Relaxed crystal structures

Sc2CoSi2 (C2/m), relaxed in PBEsol:
{"group": "C2/m", "cell": {"a": 9.781, "b": 3.914, "c": 9.337, "beta": 118.84}, "sites": [["Sc", "4i", -0.0003, 0, 0.3282], ["Sc", "4i", 0.1839, 0, 0.1049], ["Co", "4i", 0.274, 0, 0.6239], ["Si", "4i", 0.3545, 0, 0.4306], ["Si", "4i", 0.4887, 0, 0.1262]]}

Sc2RuSi2 (C2/m), relaxed in PBEsol:
{"group": "C2/m", "cell": {"a": 10.001, "b": 4.04, "c": 9.426, "beta": 118.1}, "sites": [["Sc", "4i", 0.0055, 0, 0.1769], ["Sc", "4i", 0.1826, 0, 0.6076], ["Ru", "4i", 0.271, 0, 0.1292], ["Si", "4i", 0.3603, 0, 0.9345], ["Si", "4i", 0.4878, 0, 0.6221]]}

Sc2Pd2In (P42/mnm), relaxed in r2SCAN:
{"group": "P4_2/mnm", "cell": {"a": 7.511, "c": 6.728}, "sites": [["Sc", "4f", 0.1632, 0.1632, 0], ["Sc", "4g", 0.3223, 0.6777, 0], ["Pd", "8j", 0.3703, 0.3703, 0.2353], ["In", "4d", 0, 0.5, 0.25]]}
